Relaxed structures: I41/a CaWO4(101) on Pnma BaCO3(001)

2 cells of CaWO4(101) on 2 of BaCO3(001), with [010] along [010]; the film is strained by +1.9% and +1.1% in the plane and −0.8% along its normal. The learned potential PET-MAD placed the film on the substrate, for up to three pairs of terminations. DFT then relaxed up to 6 Å on each side of the interface, with the rest of the substrate held and the rest of the film rigid, and the same atoms of each slab alone.

The interface (20 Ba, 20 C, 16 Ca, 124 O and 16 W atoms), relaxed in r2SCAN+rVV10:
196
Lattice="5.3228 0 0 0 12.5427 0 0 0 53.76" pbc="T T F"
O 3.989 0.773 6.823
O 3.989 7.044 6.823
Ba 1.331 1.686 6.922
Ba 1.331 7.957 6.922
O 2.867 3.624 7.689
O 5.113 3.614 7.694
O 2.867 9.895 7.689
O 5.113 9.886 7.694
C 3.991 0.594 8.085
C 3.991 6.866 8.085
C 3.989 3.666 8.312
C 3.989 9.937 8.312
O 5.107 0.532 8.744
O 5.107 6.804 8.744
O 2.879 0.542 8.75
O 2.879 6.813 8.75
O 3.988 3.779 9.608
O 3.988 10.05 9.608
Ba 1.329 4.746 9.723
Ba 1.329 11.017 9.723
Ba 3.993 1.553 11.19
Ba 3.993 7.824 11.19
O 1.33 2.549 11.345
O 1.33 8.821 11.345
O 0.21 5.743 12.089
O 2.452 5.743 12.089
O 0.21 12.015 12.089
O 2.452 12.015 12.089
C 1.331 2.607 12.632
C 1.331 8.878 12.632
C 1.331 5.742 12.738
C 1.331 12.014 12.738
O 0.21 2.607 13.28
O 2.452 2.607 13.28
O 0.21 8.879 13.28
O 2.452 8.879 13.28
O 1.331 5.693 14.031
O 1.331 11.965 14.031
Ba 3.992 4.678 14.166
Ba 3.992 10.949 14.166
Ba 1.331 1.594 15.662
Ba 1.331 7.865 15.662
O 3.992 0.578 15.797
O 3.992 6.849 15.797
O 2.871 3.664 16.549
O 5.113 3.664 16.549
O 2.871 9.935 16.549
O 5.113 9.935 16.549
C 3.992 0.529 17.091
C 3.992 6.8 17.091
C 3.992 3.665 17.197
C 3.992 9.936 17.197
O 2.871 0.528 17.739
O 5.113 0.528 17.739
O 2.871 6.8 17.739
O 5.113 6.8 17.739
O 3.992 3.714 18.49
O 3.992 9.985 18.49
Ba 1.331 4.729 18.626
Ba 1.331 11.001 18.626
Ba 3.992 1.542 20.122
Ba 3.992 7.814 20.122
O 1.331 2.558 20.257
O 1.331 8.829 20.257
O 0.21 5.743 21.008
O 2.452 5.743 21.008
O 0.21 12.015 21.008
O 2.452 12.015 21.008
C 1.331 2.607 21.55
C 1.331 8.878 21.55
C 1.331 5.742 21.656
C 1.331 12.014 21.656
O 0.21 2.607 22.198
O 2.452 2.607 22.198
O 0.21 8.879 22.198
O 2.452 8.879 22.198
O 1.331 5.719 22.942
O 1.331 11.956 22.943
Ba 4.003 4.725 23.036
Ba 3.978 10.95 23.129
Ba 1.389 1.518 24.581
Ba 1.294 7.863 24.647
O 3.997 0.489 24.926
O 3.966 6.814 24.859
O 3.007 3.596 25.297
O 5.237 3.671 25.266
O 4.914 9.901 25.53
O 2.676 10.03 25.469
C 4.134 3.607 25.923
C 3.766 9.861 26.136
C 4.03 0.684 26.201
C 4.032 6.824 26.157
O 5.166 6.769 26.75
O 5.189 0.792 26.789
O 2.938 6.922 26.841
O 2.953 0.826 26.884
O 4.152 3.607 27.207
Ba 1.51 4.612 27.336
O 3.73 9.703 27.406
Ba 0.927 10.925 27.748
Ca 4.292 1.897 28.796
Ca 3.41 7.98 29.121
O 4.352 12.151 29.233
O 1.721 6.237 29.3
O 0.136 4.051 29.626
O 2.497 10.063 29.802
O 2.763 3.291 29.945
O 5.204 9.464 29.986
W 0.645 5.502 30.506
W 3.263 11.54 30.498
O 1.987 0.223 30.558
O 4.566 6.625 30.657
O 4.498 1.667 31.197
O 1.888 7.871 31.305
W 0.734 9.2 31.542
W 3.354 2.978 31.587
O 1.616 5.127 31.98
O 4.236 11.395 32.006
O 4.291 4.374 32.259
O 1.6 10.624 32.264
O 2.014 2.397 32.633
Ca 0.68 0.358 32.661
O 4.781 8.666 32.674
Ca 3.355 6.622 32.756
O 4.602 2.027 33.903
Ca 0.71 4.034 33.919
Ca 3.379 10.307 33.94
O 1.995 8.284 33.963
O 2.543 0.06 34.34
O 5.204 6.331 34.34
O 2.539 5.47 34.706
O 5.2 11.741 34.706
W 3.369 1.46 35.074
W 0.707 7.732 35.074
O 2.073 2.647 35.425
O 4.735 8.918 35.425
O 4.662 3.948 35.908
O 2.001 10.219 35.908
W 3.366 5.132 36.259
W 0.705 11.403 36.259
O 4.191 1.131 36.633
O 1.53 7.402 36.633
O 1.527 0.256 37.007
O 4.188 6.527 37.007
Ca 0.706 2.558 37.43
O 2.085 4.615 37.405
Ca 3.367 8.829 37.43
O 4.747 10.886 37.405
O 4.653 4.191 38.627
Ca 0.707 6.252 38.6
O 1.992 10.462 38.627
Ca 3.368 12.524 38.6
O 2.543 2.28 39.037
O 5.204 8.552 39.037
O 5.2 1.419 39.403
O 2.539 7.69 39.403
W 3.369 3.681 39.771
W 0.707 9.952 39.771
O 2.073 4.867 40.122
O 4.735 11.139 40.122
O 4.662 6.168 40.605
O 2.001 12.44 40.605
W 0.705 1.081 40.956
W 3.366 7.352 40.956
O 4.191 3.351 41.33
O 1.53 9.622 41.33
O 1.527 2.477 41.705
O 4.188 8.748 41.705
O 4.762 0.513 42.077
O 2.101 6.784 42.077
Ca 0.7 4.749 42.158
Ca 3.361 11.021 42.158
Ca 3.354 2.215 43.296
Ca 0.692 8.486 43.296
O 2.031 0.135 43.365
O 4.692 6.406 43.365
O 2.524 4.428 43.728
O 5.186 10.699 43.728
O 5.13 3.611 44.212
O 2.469 9.883 44.212
W 3.357 5.85 44.43
W 0.696 12.121 44.43
O 4.743 0.815 44.704
O 2.081 7.087 44.704
O 2.05 2.139 45.443
O 4.712 8.411 45.443
W 0.642 3.223 45.768
W 3.303 9.494 45.768
O 4.067 5.608 46.023
O 1.405 11.88 46.023
Ca 3.389 0.627 46.501
O 1.286 4.688 46.523
Ca 0.727 6.899 46.501
O 3.947 10.96 46.523
O 4.893 2.413 46.925
O 2.232 8.684 46.925

The strained slab of I41/a CaWO4(101) alone (16 Ca, 64 O and 16 W atoms), relaxed in r2SCAN+rVV10:
96
Lattice="5.3228 0 0 0 12.5427 0 0 0 32" pbc="T T F"
O 4.519 0.079 7.096
O 1.857 6.351 7.096
Ca 0.703 1.877 7.502
O 0.138 4.086 7.515
Ca 3.364 8.149 7.502
O 2.8 10.358 7.515
O 2.685 3.177 8.011
O 0.024 9.448 8.011
W 0.787 5.555 8.263
W 3.449 11.826 8.263
O 2.044 0.374 8.574
O 4.705 6.646 8.575
O 4.681 1.681 9.304
O 2.019 7.953 9.304
W 3.406 2.917 9.595
W 0.744 9.189 9.595
O 1.617 5.179 9.82
O 4.278 11.451 9.82
O 4.231 4.353 10.282
O 1.57 10.625 10.282
Ca 0.737 0.294 10.726
O 2.072 2.365 10.666
Ca 3.399 6.566 10.726
O 4.733 8.636 10.666
O 4.643 2.004 11.927
Ca 0.728 4.033 11.864
O 1.982 8.276 11.927
Ca 3.39 10.305 11.864
O 2.556 0.036 12.324
O 5.218 6.307 12.324
O 2.552 5.446 12.691
O 5.214 11.717 12.691
W 3.382 1.437 13.059
W 0.721 7.708 13.059
O 2.087 2.623 13.409
O 4.748 8.894 13.409
O 4.676 3.924 13.892
O 2.014 10.195 13.892
W 3.38 5.108 14.244
W 0.718 11.379 14.244
O 4.205 1.107 14.617
O 1.543 7.378 14.617
O 1.54 0.232 14.992
O 4.201 6.504 14.992
Ca 0.719 2.534 15.414
O 2.099 4.591 15.389
Ca 3.38 8.806 15.414
O 4.76 10.862 15.389
O 4.667 4.167 16.611
Ca 0.72 6.229 16.585
O 2.005 10.438 16.611
Ca 3.382 12.5 16.585
O 2.556 2.256 17.021
O 5.218 8.528 17.021
O 5.214 1.395 17.388
O 2.552 7.666 17.388
W 3.382 3.657 17.756
W 0.721 9.929 17.756
O 2.087 4.843 18.107
O 4.748 11.115 18.107
O 4.676 6.145 18.59
O 2.014 12.416 18.59
W 0.718 1.057 18.941
W 3.38 7.329 18.941
O 4.205 3.327 19.314
O 1.543 9.599 19.314
O 1.54 2.453 19.689
O 4.201 8.724 19.689
O 4.776 0.489 20.062
Ca 0.713 4.726 20.143
O 2.114 6.761 20.062
Ca 3.375 10.997 20.143
O 2.044 0.111 21.35
Ca 3.367 2.191 21.281
O 4.706 6.382 21.35
Ca 0.706 8.463 21.281
O 2.538 4.404 21.712
O 5.199 10.675 21.712
O 5.143 3.587 22.196
O 2.482 9.859 22.196
W 3.37 5.826 22.415
W 0.709 12.097 22.415
O 4.756 0.792 22.689
O 2.095 7.063 22.689
O 2.064 2.115 23.427
O 4.725 8.387 23.427
W 0.655 3.199 23.752
W 3.316 9.47 23.752
O 4.08 5.585 24.008
O 1.419 11.856 24.008
Ca 3.402 0.603 24.486
O 1.299 4.664 24.507
Ca 0.741 6.875 24.486
O 3.961 10.936 24.507
O 4.907 2.389 24.909
O 2.245 8.66 24.909
